Relaxed structures from a DFT study of Nb on Ti's site in free-standing monolayer TiS3

They can include metastable forms and reference structures, such as a clean host or a free molecule. Learned potentials proposed many of the starting structures, and made any amorphous part.

A slab (NbS240Ti79, net moment 1 μB), relaxed in r2SCAN+rVV10:
320
Lattice="27.2093 0 0 0 25.0337 0 0 0 22" pbc="T T F"
S -0.001 1.478 8.141
S 3.404 1.482 8.136
S 6.8 1.476 8.15
S 23.804 1.482 8.137
S 0.001 3.514 8.142
S 3.406 3.518 8.143
S 6.804 3.512 8.148
S 20.406 3.512 8.148
S 23.804 3.518 8.142
S 0 6.485 8.149
S 3.4 6.485 8.149
S 23.809 6.485 8.15
S 0 21.501 8.144
S 3.405 21.498 8.143
S 23.803 21.497 8.144
S 0.001 23.538 8.142
S 3.405 23.534 8.139
S 23.805 23.533 8.138
S 10.202 1.475 8.152
S 13.605 1.475 8.153
S 17.007 1.475 8.152
S 20.408 1.476 8.15
S 10.204 3.511 8.152
S 13.605 3.511 8.153
S 17.005 3.511 8.152
S 6.801 6.483 8.15
S 10.203 6.482 8.152
S 13.605 6.482 8.152
S 17.007 6.482 8.152
S 20.408 6.483 8.15
S 0 8.521 8.151
S 3.4 8.521 8.151
S 6.802 8.519 8.151
S 10.203 8.518 8.152
S 13.605 8.518 8.152
S 17.006 8.518 8.152
S 20.408 8.519 8.151
S 23.809 8.521 8.151
S 0 11.49 8.153
S 3.4 11.49 8.153
S 6.802 11.49 8.153
S 10.203 11.49 8.152
S 13.605 11.49 8.152
S 17.006 11.49 8.152
S 20.407 11.49 8.153
S 23.809 11.49 8.153
S 0 13.525 8.153
S 3.4 13.525 8.153
S 6.802 13.525 8.152
S 10.203 13.526 8.152
S 13.605 13.526 8.152
S 17.006 13.526 8.152
S 20.407 13.525 8.152
S 23.809 13.525 8.153
S 0 16.496 8.152
S 3.4 16.495 8.151
S 6.802 16.496 8.151
S 10.203 16.497 8.152
S 13.605 16.497 8.152
S 17.006 16.497 8.152
S 20.408 16.496 8.151
S 23.809 16.495 8.152
S 0 18.532 8.151
S 3.4 18.532 8.152
S 6.801 18.532 8.151
S 10.203 18.533 8.152
S 13.605 18.533 8.152
S 17.007 18.533 8.152
S 20.408 18.532 8.151
S 23.809 18.531 8.151
S 6.804 21.503 8.15
S 10.204 21.504 8.152
S 13.605 21.505 8.153
S 17.005 21.504 8.153
S 20.405 21.503 8.15
S 6.801 23.539 8.151
S 10.202 23.54 8.152
S 13.605 23.54 8.153
S 17.007 23.54 8.152
S 20.409 23.539 8.151
Ti 1.709 2.497 9.635
Ti 5.104 2.494 9.649
Ti 22.105 2.495 9.649
Ti 25.5 2.497 9.635
Ti 1.709 22.518 9.637
Ti 25.5 22.518 9.637
Ti 8.504 2.493 9.652
Ti 11.904 2.492 9.655
Ti 15.305 2.492 9.655
Ti 18.705 2.493 9.652
Ti 1.7 7.502 9.651
Ti 5.102 7.502 9.652
Ti 8.503 7.501 9.652
Ti 11.904 7.5 9.653
Ti 15.305 7.5 9.653
Ti 18.706 7.501 9.652
Ti 22.107 7.502 9.652
Ti 25.509 7.502 9.651
Ti 1.701 12.508 9.655
Ti 5.102 12.508 9.654
Ti 8.504 12.508 9.653
Ti 11.904 12.508 9.653
Ti 15.305 12.508 9.653
Ti 18.706 12.508 9.653
Ti 22.107 12.508 9.654
Ti 25.509 12.508 9.655
Ti 1.701 17.514 9.652
Ti 5.102 17.514 9.652
Ti 8.503 17.515 9.653
Ti 11.904 17.516 9.653
Ti 15.305 17.516 9.653
Ti 18.706 17.515 9.653
Ti 22.107 17.514 9.652
Ti 25.509 17.514 9.652
Ti 5.104 22.521 9.651
Ti 8.504 22.523 9.653
Ti 11.904 22.524 9.655
Ti 15.305 22.524 9.655
Ti 18.705 22.523 9.653
Ti 22.105 22.521 9.651
S 1.696 4.995 10.545
S 5.099 4.997 10.545
S 8.501 4.997 10.547
S 11.903 4.998 10.548
S 15.306 4.998 10.548
S 18.708 4.997 10.547
S 22.11 4.997 10.545
S 25.513 4.995 10.546
S 5.101 10.004 10.549
S 8.502 10.004 10.548
S 11.904 10.004 10.548
S 15.306 10.004 10.548
S 18.707 10.004 10.548
S 22.108 10.004 10.549
S 1.7 15.012 10.549
S 5.101 15.011 10.549
S 8.502 15.011 10.548
S 11.904 15.011 10.548
S 15.306 15.011 10.548
S 18.707 15.011 10.548
S 22.108 15.011 10.549
S 25.509 15.012 10.549
S 1.696 20.021 10.548
S 5.099 20.019 10.547
S 8.501 20.018 10.547
S 11.903 20.018 10.548
S 15.306 20.018 10.548
S 18.709 20.018 10.547
S 22.11 20.019 10.547
S 25.513 20.021 10.548
S 1.729 25.025 10.511
S 5.104 25.025 10.545
S 8.504 25.025 10.547
S 18.705 25.025 10.547
S 22.106 25.025 10.545
S 25.48 25.024 10.511
S 1.7 10.003 10.551
S 25.51 10.003 10.551
S 11.904 25.025 10.551
S 15.305 25.025 10.551
S 0 2.482 11.418
S 3.393 2.493 11.417
S 6.796 2.495 11.42
S 10.2 2.495 11.422
S 13.605 2.496 11.422
S 17.01 2.496 11.422
S 20.413 2.495 11.42
S 23.816 2.493 11.417
S 0 7.5 11.422
S 3.4 7.5 11.42
S 6.801 7.501 11.421
S 10.202 7.501 11.421
S 13.605 7.501 11.421
S 17.007 7.501 11.421
S 20.408 7.501 11.421
S 23.809 7.5 11.42
S 0 12.508 11.423
S 3.401 12.508 11.422
S 6.802 12.508 11.421
S 10.203 12.508 11.421
S 13.605 12.508 11.421
S 17.006 12.508 11.421
S 20.407 12.508 11.421
S 23.808 12.508 11.422
S 0 17.515 11.423
S 3.4 17.516 11.421
S 6.801 17.515 11.421
S 10.202 17.515 11.421
S 13.605 17.515 11.421
S 17.007 17.515 11.421
S 20.409 17.515 11.421
S 23.809 17.516 11.421
S 0 22.534 11.419
S 3.393 22.523 11.419
S 6.796 22.521 11.421
S 10.2 22.521 11.422
S 13.605 22.52 11.422
S 17.01 22.52 11.422
S 20.413 22.521 11.421
S 23.816 22.522 11.419
Ti 0 5.009 12.32
Ti 3.402 4.999 12.313
Ti 6.803 4.996 12.315
Ti 10.203 4.996 12.316
Ti 13.605 4.996 12.316
Ti 17.006 4.995 12.316
Ti 20.407 4.997 12.315
Ti 23.807 4.999 12.314
Ti 0 10.007 12.319
Ti 3.402 10.005 12.317
Ti 6.803 10.004 12.316
Ti 10.204 10.004 12.316
Ti 13.605 10.004 12.316
Ti 17.005 10.004 12.316
Ti 20.406 10.004 12.316
Ti 23.807 10.005 12.317
Ti 0 15.009 12.318
Ti 3.402 15.011 12.317
Ti 6.803 15.012 12.316
Ti 10.204 15.012 12.316
Ti 13.605 15.012 12.316
Ti 17.005 15.012 12.316
Ti 20.406 15.012 12.316
Ti 23.807 15.011 12.317
Ti 0 20.007 12.322
Ti 3.402 20.017 12.316
Ti 6.803 20.019 12.317
Ti 10.203 20.02 12.316
Ti 13.605 20.02 12.316
Ti 17.006 20.02 12.316
Ti 20.407 20.019 12.316
Ti 23.807 20.017 12.315
Nb 0 25.025 12.3
Ti 3.394 25.025 12.316
Ti 6.793 25.025 12.315
Ti 10.196 25.025 12.318
Ti 13.605 25.025 12.319
Ti 17.013 25.025 12.318
Ti 20.417 25.025 12.315
Ti 23.816 25.024 12.316
S 5.098 1.009 13.821
S 8.497 1.009 13.819
S 11.902 1.008 13.819
S 15.308 1.008 13.819
S 18.713 1.009 13.819
S 22.112 1.008 13.82
S 1.697 3.981 13.811
S 5.097 3.978 13.815
S 8.5 3.978 13.817
S 11.903 3.979 13.817
S 15.306 3.979 13.817
S 18.709 3.978 13.817
S 22.111 3.978 13.815
S 25.511 3.982 13.812
S 1.704 6.017 13.824
S 5.101 6.015 13.817
S 8.501 6.014 13.817
S 11.903 6.014 13.817
S 15.306 6.014 13.817
S 18.708 6.014 13.817
S 22.109 6.014 13.818
S 25.507 6.018 13.823
S 1.701 8.986 13.817
S 5.102 8.986 13.818
S 8.503 8.986 13.817
S 11.904 8.986 13.817
S 15.305 8.986 13.817
S 18.706 8.986 13.817
S 22.108 8.985 13.818
S 25.509 8.987 13.818
S 1.701 11.023 13.82
S 5.102 11.022 13.818
S 8.503 11.022 13.817
S 11.904 11.022 13.817
S 15.305 11.022 13.817
S 18.706 11.022 13.817
S 22.107 11.022 13.818
S 25.508 11.023 13.82
S 1.701 13.993 13.82
S 5.102 13.994 13.818
S 8.503 13.994 13.817
S 11.904 13.994 13.817
S 15.305 13.994 13.817
S 18.706 13.994 13.817
S 22.107 13.994 13.818
S 25.508 13.993 13.82
S 1.701 16.028 13.819
S 5.102 16.03 13.818
S 8.503 16.03 13.817
S 11.904 16.03 13.817
S 15.305 16.03 13.817
S 18.706 16.03 13.817
S 22.108 16.03 13.818
S 25.509 16.029 13.818
S 1.703 18.997 13.824
S 5.101 19.001 13.819
S 8.501 19.002 13.818
S 11.903 19.002 13.817
S 15.306 19.002 13.817
S 18.708 19.002 13.818
S 22.109 19.001 13.819
S 25.507 18.998 13.825
S 1.698 21.033 13.815
S 5.098 21.037 13.817
S 8.5 21.038 13.818
S 11.903 21.037 13.817
S 15.306 21.037 13.817
S 18.709 21.037 13.818
S 22.111 21.037 13.817
S 25.511 21.034 13.814
S 5.097 24.008 13.821
S 8.497 24.008 13.82
S 11.902 24.008 13.819
S 15.308 24.008 13.819
S 18.712 24.008 13.819
S 22.111 24.008 13.821
S 1.716 1.008 13.863
S 25.493 1.009 13.862
S 1.716 24.007 13.862
S 25.493 24.008 13.864

A slab (NbS144Ti47, charge -1), relaxed in rev-vdW-DF2:
192
Lattice="20.3789 0 0 0 19.9702 0 0 0 22" pbc="T T F"
S 0 1.46 8.146
S 3.402 1.464 8.14
S 16.977 1.465 8.14
S 0 3.518 8.147
S 3.402 3.522 8.146
S 16.976 3.522 8.146
S 0 16.434 8.147
S 3.403 16.43 8.146
S 16.976 16.43 8.146
S 0 18.492 8.145
S 3.402 18.488 8.14
S 16.977 18.488 8.14
S 6.794 1.459 8.151
S 10.189 1.459 8.152
S 13.585 1.459 8.151
S 6.796 3.517 8.152
S 10.189 3.517 8.154
S 13.582 3.517 8.152
S 0 6.451 8.159
S 3.396 6.452 8.158
S 6.793 6.451 8.157
S 10.189 6.451 8.157
S 13.586 6.451 8.157
S 16.983 6.452 8.158
S 0 8.508 8.157
S 3.395 8.509 8.157
S 6.792 8.509 8.156
S 10.189 8.509 8.157
S 13.586 8.509 8.156
S 16.984 8.509 8.157
S 0 11.444 8.157
S 3.395 11.443 8.157
S 6.792 11.443 8.157
S 10.189 11.443 8.157
S 13.586 11.443 8.156
S 16.984 11.443 8.157
S 0 13.501 8.158
S 3.396 13.5 8.158
S 6.793 13.501 8.157
S 10.189 13.501 8.157
S 13.586 13.501 8.157
S 16.983 13.5 8.158
S 6.796 16.435 8.152
S 10.189 16.435 8.154
S 13.583 16.435 8.152
S 6.794 18.493 8.151
S 10.189 18.493 8.152
S 13.585 18.493 8.151
Ti 1.709 2.492 9.641
Ti 18.67 2.492 9.64
Ti 1.709 17.46 9.641
Ti 18.67 17.46 9.641
Ti 5.1 2.488 9.653
Ti 8.493 2.486 9.656
Ti 11.886 2.487 9.656
Ti 15.279 2.489 9.653
Ti 1.698 7.48 9.66
Ti 5.095 7.48 9.66
Ti 8.491 7.48 9.659
Ti 11.888 7.48 9.659
Ti 15.284 7.48 9.66
Ti 18.681 7.48 9.66
Ti 1.698 12.473 9.66
Ti 5.095 12.472 9.66
Ti 8.491 12.472 9.659
Ti 11.888 12.472 9.659
Ti 15.284 12.472 9.66
Ti 18.681 12.473 9.66
Ti 5.1 17.464 9.653
Ti 8.493 17.466 9.656
Ti 11.886 17.466 9.656
Ti 15.279 17.464 9.653
S 1.719 19.961 10.516
S 5.094 19.961 10.545
S 8.491 19.961 10.548
S 11.888 19.961 10.548
S 15.285 19.961 10.545
S 18.659 19.961 10.515
S 1.696 4.98 10.552
S 5.094 4.983 10.55
S 8.491 4.983 10.551
S 11.888 4.983 10.551
S 15.285 4.983 10.55
S 18.683 4.981 10.552
S 1.697 9.976 10.554
S 5.094 9.976 10.553
S 8.491 9.976 10.553
S 11.888 9.976 10.553
S 15.285 9.976 10.553
S 18.682 9.976 10.554
S 1.696 14.972 10.552
S 5.094 14.97 10.55
S 8.491 14.969 10.551
S 11.888 14.969 10.551
S 15.285 14.97 10.55
S 18.683 14.972 10.552
S 0 2.479 11.427
S 3.392 2.486 11.429
S 6.79 2.488 11.432
S 10.189 2.488 11.434
S 13.589 2.488 11.433
S 16.987 2.486 11.429
S 0 7.479 11.438
S 3.396 7.479 11.436
S 6.793 7.48 11.436
S 10.189 7.48 11.436
S 13.586 7.48 11.436
S 16.983 7.479 11.436
S 0 12.474 11.438
S 3.396 12.473 11.436
S 6.793 12.472 11.436
S 10.189 12.472 11.436
S 13.586 12.472 11.436
S 16.983 12.473 11.436
S 0 17.473 11.427
S 3.392 17.467 11.429
S 6.79 17.465 11.433
S 10.189 17.464 11.434
S 13.589 17.465 11.432
S 16.987 17.467 11.429
Ti 0 4.994 12.332
Ti 3.399 4.985 12.326
Ti 6.794 4.983 12.327
Ti 10.189 4.983 12.328
Ti 13.585 4.983 12.328
Ti 16.98 4.985 12.326
Ti 0 9.976 12.331
Ti 3.397 9.976 12.329
Ti 6.793 9.976 12.329
Ti 10.189 9.976 12.329
Ti 13.586 9.976 12.329
Ti 16.982 9.976 12.329
Ti 0 14.959 12.332
Ti 3.399 14.968 12.326
Ti 6.794 14.97 12.328
Ti 10.189 14.97 12.328
Ti 13.585 14.969 12.327
Ti 16.98 14.967 12.326
Nb -0.001 19.961 12.3
Ti 3.409 19.962 12.324
Ti 6.793 19.961 12.325
Ti 10.189 19.961 12.327
Ti 13.586 19.961 12.325
Ti 16.972 19.961 12.324
S 5.094 1.019 13.833
S 8.49 1.019 13.831
S 11.889 1.019 13.831
S 15.285 1.019 13.832
S 1.697 3.955 13.824
S 5.093 3.953 13.828
S 8.491 3.953 13.829
S 11.888 3.953 13.829
S 15.286 3.953 13.828
S 18.683 3.956 13.825
S 1.701 6.012 13.839
S 5.096 6.011 13.832
S 8.491 6.011 13.832
S 11.887 6.011 13.832
S 15.283 6.011 13.832
S 18.677 6.013 13.838
S 1.698 8.947 13.832
S 5.094 8.947 13.832
S 8.491 8.947 13.832
S 11.888 8.947 13.832
S 15.285 8.947 13.832
S 18.681 8.948 13.833
S 1.698 11.005 13.833
S 5.094 11.005 13.832
S 8.491 11.005 13.832
S 11.888 11.005 13.832
S 15.285 11.005 13.832
S 18.68 11.005 13.832
S 1.702 13.94 13.837
S 5.096 13.942 13.832
S 8.491 13.941 13.832
S 11.888 13.941 13.832
S 15.283 13.941 13.832
S 18.678 13.94 13.839
S 1.696 15.997 13.825
S 5.093 15.999 13.828
S 8.491 15.999 13.829
S 11.888 15.999 13.829
S 15.286 15.999 13.828
S 18.682 15.998 13.824
S 5.093 18.933 13.832
S 8.49 18.933 13.831
S 11.889 18.933 13.831
S 15.285 18.933 13.832
S 1.712 1.02 13.859
S 18.665 1.021 13.859
S 1.713 18.932 13.858
S 18.665 18.932 13.86
